Relaxed crystal structures

MgZn2O3 (Immm), relaxed in r2SCAN:
{"group": "Immm", "cell": {"a": 2.921, "b": 4.47, "c": 9.69}, "sites": [["Mg", "2a", 0, 0, 0], ["Zn", "4i", 0, 0, 0.3101], ["O", "2c", 0.5, 0.5, 0], ["O", "4j", 0.5, 0, 0.1662]]}

RaZn2O3 (Immm), relaxed in r2SCAN:
{"group": "Immm", "cell": {"a": 3.657, "b": 4.316, "c": 10.516}, "sites": [["Ra", "2a", 0, 0, 0], ["Zn", "4i", 0, 0, 0.3108], ["O", "2c", 0.5, 0.5, 0], ["O", "4j", 0.5, 0, 0.2236]]}
